Relaxed crystal structures

Co3Ni3Cu (P6/mmm), relaxed in r2SCAN:
{"group": "P6/mmm", "cell": {"a": 4.517, "c": 8.811}, "sites": [["Co", "2c", "1/3", "2/3", 0], ["Co", "2e", 0, 0, 0.1215], ["Co", "2e", 0, 0, 0.3784], ["Ni", "6i", 0.5, 0, 0.245], ["Cu", "2d", "1/3", "2/3", 0.5]]}

Co3Ni3Cu (P4/nmm), relaxed in r2SCAN:
{"group": "P4/nmm", "origin": 2, "cell": {"a": 2.457, "c": 24.902}, "sites": [["Cu", "2c", 0.25, 0.25, 0.037], ["Ni", "2c", 0.75, 0.75, 0.1101], ["Co", "2c", 0.25, 0.25, 0.1791], ["Ni", "2c", 0.75, 0.75, 0.2507], ["Co", "2c", 0.25, 0.25, 0.3222], ["Ni", "2c", 0.75, 0.75, 0.3938], ["Co", "2c", 0.25, 0.25, 0.465]]}

Co3Ni3Cu (R-3m), relaxed in r2SCAN:
{"group": "R-3m", "cell": {"a": 2.46, "c": 86.569}, "sites": [["Cu", "6c", "1/3", "2/3", 0.0121], ["Ni", "6c", 0, 0, 0.0362], ["Co", "6c", "2/3", "1/3", 0.0594], ["Ni", "6c", "1/3", "2/3", 0.0828], ["Co", "6c", 0, 0, 0.1063], ["Ni", "6c", "2/3", "1/3", 0.1298], ["Co", "6c", "1/3", "2/3", 0.1534]]}

Co3Ni3Cu (R-3m), relaxed in r2SCAN:
{"group": "R-3m", "cell": {"a": 2.464, "c": 85.549}, "sites": [["Cu", "6c", "2/3", "1/3", 0.0123], ["Ni", "6c", 0, 0, 0.0366], ["Co", "6c", "1/3", "2/3", 0.06], ["Ni", "6c", "2/3", "1/3", 0.0838], ["Co", "6c", 0, 0, 0.1075], ["Ni", "6c", "1/3", "2/3", 0.1312], ["Co", "6c", "2/3", "1/3", 0.155]]}

Co3Ni3Cu (P2/m), relaxed in r2SCAN:
{"group": "P2/m", "cell": {"a": 4.351, "b": 2.445, "c": 28.303, "beta": 92.96}, "sites": [["Cu", "2m", 0.1758, 0, 0.0371], ["Cu", "2n", 0.6757, 0.5, 0.037], ["Co", "2m", 0.5234, 0, 0.1115], ["Ni", "2n", 0.0242, 0.5, 0.1106], ["Co", "2m", 0.2312, 0, 0.181], ["Ni", "2n", 0.7326, 0.5, 0.1813], ["Co", "2m", 0.5739, 0, 0.252], ["Ni", "2n", 0.0745, 0.5, 0.2521], ["Co", "2m", 0.2811, 0, 0.3229], ["Ni", "2n", 0.7813, 0.5, 0.3229], ["Co", "2m", 0.623, 0, 0.3938], ["Ni", "2n", 0.1228, 0.5, 0.3938], ["Co", "2m", 0.3293, 0, 0.4646], ["Ni", "2n", 0.8294, 0.5, 0.4646]]}

Co3Ni3Cu (Pmma), relaxed in r2SCAN:
{"group": "Pmma", "cell": {"a": 4.024, "b": 2.443, "c": 30.587}, "sites": [["Cu", "2e", 0.75, 0, 0.0239], ["Cu", "2f", 0.25, 0.5, 0.0499], ["Ni", "2f", 0.75, 0.5, 0.0974], ["Co", "2e", 0.25, 0, 0.1229], ["Co", "2e", 0.75, 0, 0.1674], ["Ni", "2f", 0.25, 0.5, 0.1936], ["Ni", "2f", 0.75, 0.5, 0.2387], ["Co", "2e", 0.25, 0, 0.2645], ["Co", "2e", 0.75, 0, 0.3096], ["Ni", "2f", 0.25, 0.5, 0.3355], ["Ni", "2f", 0.75, 0.5, 0.3805], ["Co", "2e", 0.25, 0, 0.4065], ["Co", "2e", 0.75, 0, 0.4515], ["Ni", "2f", 0.25, 0.5, 0.4775]]}

Co3Ni3Cu (P2/m), relaxed in r2SCAN:
{"group": "P2/m", "cell": {"a": 4.345, "b": 2.449, "c": 56.444, "beta": 89.76}, "sites": [["Cu", "2m", 0.835, 0, 0.0186], ["Cu", "2n", 0.3348, 0.5, 0.0185], ["Cu", "2m", 0.505, 0, 0.0556], ["Cu", "2n", 0.0053, 0.5, 0.0556], ["Ni", "2m", 0.1759, 0, 0.0924], ["Ni", "2n", 0.6763, 0.5, 0.0923], ["Co", "2m", 0.8458, 0, 0.1277], ["Co", "2n", 0.3451, 0.5, 0.1276], ["Co", "2m", 0.1697, 0, 0.1627], ["Ni", "2n", 0.6707, 0.5, 0.163], ["Co", "2m", 0.851, 0, 0.1985], ["Ni", "2n", 0.3516, 0.5, 0.1985], ["Co", "2m", 0.1694, 0, 0.234], ["Ni", "2n", 0.669, 0.5, 0.234], ["Co", "2m", 0.8496, 0, 0.2694], ["Ni", "2n", 0.3498, 0.5, 0.2694], ["Co", "2m", 0.166, 0, 0.3049], ["Ni", "2n", 0.666, 0.5, 0.3049], ["Co", "2m", 0.847, 0, 0.3404], ["Ni", "2n", 0.3472, 0.5, 0.3404], ["Co", "2m", 0.1636, 0, 0.3758], ["Ni", "2n", 0.6634, 0.5, 0.3758], ["Co", "2m", 0.8443, 0, 0.4113], ["Ni", "2n", 0.3445, 0.5, 0.4113], ["Co", "2m", 0.1609, 0, 0.4468], ["Ni", "2n", 0.6607, 0.5, 0.4468], ["Co", "2m", 0.8418, 0, 0.4823], ["Ni", "2n", 0.3419, 0.5, 0.4823]]}

Co3Ni3Cu (R-3m), relaxed in r2SCAN:
{"group": "R-3m", "cell": {"a": 2.475, "c": 169.717}, "sites": [["Co", "6c", 0, 0, 0.0179], ["Co", "6c", 0, 0, 0.1241], ["Co", "6c", 0, 0, 0.2208], ["Co", "6c", 0, 0, 0.2566], ["Co", "6c", 0, 0, 0.3628], ["Co", "6c", 0, 0, 0.3985], ["Ni", "6c", 0, 0, 0.0413], ["Ni", "6c", 0, 0, 0.1006], ["Ni", "6c", 0, 0, 0.1974], ["Ni", "6c", 0, 0, 0.28], ["Ni", "6c", 0, 0, 0.3393], ["Ni", "6c", 0, 0, 0.422], ["Cu", "6c", 0, 0, 0.1605], ["Cu", "6c", 0, 0, 0.4815]]}
